Relaxed structures from a DFT study of a free-standing (011) film of 8 cation layers cut from monoclinic (P21/c) HfO2; with 5 H2O taken up on each face per 37 Å² cell

They can include metastable forms, forms that only their symmetry keeps from distorting, and reference structures, such as a clean host or a free molecule. Many lattices were held, and may come from another functional. Learned potentials proposed many of the starting structures, and made any amorphous part.

A film (20 H, 16 Hf and 42 O atoms), relaxed in r2SCAN+rVV10:
78
Lattice="5.0868 0 0 0.8486 7.3276 0 0 0 36.8" pbc="T T F"
H 3.787 4.051 6.987
O 3.681 3.319 7.599
H 4.6 3.034 7.826
H 1.943 2.755 8.043
O 1.078 2.757 8.487
H 1.083 1.978 9.148
H 1.071 4.19 9.417
H 3.346 3.964 9.473
H 1.933 7.325 9.895
O 0.975 4.946 10.054
O 1.039 0.897 10.242
H 5.082 4.917 10.245
O 3.548 4.158 10.399
H 4.081 0.295 10.962
H 4.962 3.049 11.17
O 3.453 0.036 11.648
O 0.583 2.939 11.839
Hf 2.205 4.458 11.938
Hf 1.685 0.999 12.23
O 1.633 6.394 12.224
O 2.894 2.607 12.725
O 3.883 4.939 12.97
Hf 5.091 6.484 13.489
O 0.18 1.136 13.74
Hf 4.576 3.128 13.841
O 1.077 4.542 13.926
O 2.547 0.214 14.041
O 3.415 3.631 15.388
O 5.705 6.521 15.516
Hf 1.34 0.667 15.61
O 0.655 2.684 15.719
Hf 1.719 4.626 15.948
O 2.929 6.185 16.458
O 3.016 1.223 16.64
Hf 4.197 2.775 17.195
O 5.253 4.719 17.425
Hf 4.618 6.746 17.477
O 0.248 0.882 17.585
O 2.486 3.768 17.756
O 3.445 7.253 19.046
O 4.834 2.812 19.216
Hf 1.313 4.276 19.325
O 5.765 6.303 19.377
Hf 0.886 0.919 19.607
O 2.067 2.471 20.16
O 3.002 4.837 20.344
Hf 4.213 6.396 20.854
O 4.428 1.01 21.082
Hf 3.743 3.027 21.191
O 5.314 4.5 21.285
O 1.669 0.065 21.413
O 2.536 3.479 22.76
O 4.855 6.48 22.875
Hf 0.508 0.567 22.961
O 4.903 2.558 23.062
Hf 0.841 4.538 23.312
O 2.05 6.083 23.83
O 2.189 1.086 24.077
Hf 3.398 2.694 24.571
O 4.3 4.627 24.577
Hf 3.727 6.563 24.864
O 4.501 0.754 24.963
O 1.632 3.659 25.152
H 0.121 0.644 25.631
H 1.004 3.403 25.84
O 2.382 6.861 26.402
O 4.038 2.795 26.561
H 0.849 6.105 26.558
O 4.956 6.075 26.748
H 3.992 3.694 26.908
H 2.585 7.058 27.327
H 4.858 6.831 27.385
H 3.991 1.714 27.653
O 3.996 0.934 28.314
H 3.131 0.937 28.759
H 0.475 0.66 28.978
O 1.393 0.377 29.208
H 2.134 6.967 29.813

A film (20 H, 16 Hf and 42 O atoms), relaxed in r2SCAN+rVV10:
78
Lattice="5.0868 0 0 0.8486 7.3276 0 0 0 36.3" pbc="T T F"
H 3.779 4.009 6.997
O 3.673 3.269 7.6
H 4.593 2.99 7.831
H 1.935 2.719 8.049
O 1.071 2.723 8.496
H 1.079 1.947 9.161
H 1.069 4.154 9.428
H 3.341 3.916 9.488
H 1.939 7.298 9.907
O 0.975 4.91 10.066
O 1.044 0.869 10.255
H 5.082 4.882 10.257
O 3.547 4.115 10.412
H 4.084 0.268 10.976
H 4.964 3.019 11.185
O 3.456 0.011 11.664
O 0.585 2.909 11.854
Hf 2.207 4.428 11.952
Hf 1.687 0.969 12.245
O 1.634 6.364 12.233
O 2.892 2.578 12.749
O 3.889 4.908 12.975
Hf 5.094 6.456 13.503
O 0.181 1.106 13.755
Hf 4.58 3.101 13.854
O 1.081 4.518 13.94
O 2.543 0.174 14.055
O 3.426 3.621 15.402
O 5.707 6.494 15.533
Hf 1.343 0.643 15.627
O 0.66 2.661 15.727
Hf 1.723 4.6 15.963
O 2.924 6.163 16.492
O 3.033 1.198 16.628
Hf 4.202 2.752 17.205
O 5.253 4.696 17.441
Hf 4.628 6.732 17.485
O 0.257 0.872 17.602
O 2.477 3.719 17.764
O 3.454 7.276 19.053
O 4.832 2.789 19.232
Hf 1.309 4.264 19.332
O 5.765 6.298 19.372
Hf 0.887 0.901 19.644
O 2.052 2.467 20.21
O 3.027 4.823 20.298
Hf 4.199 6.393 20.841
O 4.406 1.006 21.121
Hf 3.764 3.036 21.173
O 5.34 4.508 21.275
O 1.638 0.009 21.44
O 2.6 3.543 22.776
O 4.853 6.407 22.85
Hf 0.446 0.588 23.025
O 4.949 2.626 23.026
Hf 0.866 4.534 23.323
O 2.024 6.103 23.934
O 2.104 1.154 24.06
Hf 3.446 2.666 24.527
O 4.399 4.649 24.722
Hf 3.801 6.664 24.713
O 4.432 0.817 24.825
O 1.687 3.614 25.207
H 1.151 2.994 25.72
H 0.653 5.039 26.372
O 3.787 2.592 26.681
O 3.203 6.792 26.673
H 1.615 6.112 26.928
H 4.583 2.116 27.06
H 1.475 0.879 27.241
O 0.795 5.605 27.154
H 3.393 3.206 27.338
H 3.911 6.539 27.282
O 0.902 1.594 27.605
H 1.474 2.229 28.062
H 1.691 4.555 28.058
O 2.285 3.882 28.502
H 2.616 4.295 29.303

A film (20 H, 16 Hf and 42 O atoms), relaxed in r2SCAN+rVV10:
78
Lattice="5.0868 0 0 0.8486 7.3276 0 0 0 36.1" pbc="T T F"
H 0.724 3.002 7.012
O 0.432 2.967 7.926
H 0.88 3.747 8.409
O 3.551 6.31 8.48
H 2.837 5.652 8.656
H 0.918 1.696 8.84
H 1.664 0.254 8.891
H 3.736 3.541 8.912
O 1.478 4.813 9.321
H 0.878 5.568 9.337
O 1.14 0.915 9.421
H 3.922 6.475 9.371
O 3.505 3.312 9.822
H 4.38 3.088 10.28
H 4.038 0.621 10.405
O 3.414 0.069 10.892
O 0.575 2.822 11.209
Hf 2.094 4.338 11.297
O 1.578 6.378 11.464
Hf 1.62 0.999 11.59
O 3.895 4.888 12.117
O 2.865 2.528 12.185
Hf 5.057 6.439 12.771
O 5.203 1.062 13.082
Hf 4.596 3.087 13.098
O 1.079 4.559 13.202
O 2.479 0.108 13.331
O 3.464 3.716 14.676
O 5.675 6.473 14.808
Hf 1.315 0.64 14.919
O 0.67 2.678 14.982
Hf 1.72 4.611 15.241
O 2.885 6.187 15.816
O 3.034 1.217 15.866
Hf 4.192 2.782 16.462
O 5.248 4.713 16.728
Hf 4.614 6.743 16.76
O 0.243 0.889 16.861
O 2.463 3.723 17.035
O 3.457 7.302 18.33
O 4.823 2.81 18.494
Hf 1.301 4.281 18.608
O 5.763 6.316 18.655
Hf 0.878 0.931 18.888
O 2.045 2.487 19.47
O 3.009 4.85 19.593
Hf 4.208 6.414 20.132
O 4.421 1.025 20.37
Hf 3.738 3.043 20.468
O 5.31 4.519 20.561
O 1.653 0.06 20.69
O 2.54 3.515 22.039
Hf 0.502 0.585 22.24
O 4.849 6.495 22.154
O 4.901 2.58 22.34
Hf 0.836 4.558 22.591
O 2.04 6.105 23.12
O 2.192 1.108 23.341
Hf 3.396 2.717 23.85
O 4.297 4.649 23.862
Hf 3.725 6.586 24.141
O 4.499 0.778 24.239
O 1.625 3.673 24.43
H 0.119 0.668 24.909
H 0.998 3.417 25.118
O 2.387 6.901 25.681
O 4.037 2.815 25.84
H 0.851 6.131 25.834
O 4.959 6.102 26.026
H 3.993 3.714 26.186
H 2.591 7.097 26.606
H 4.864 6.857 26.664
H 4.002 1.736 26.936
O 4.012 0.959 27.6
H 3.148 0.96 28.046
H 0.491 0.684 28.263
O 1.41 0.4 28.492
H 2.151 6.983 29.088
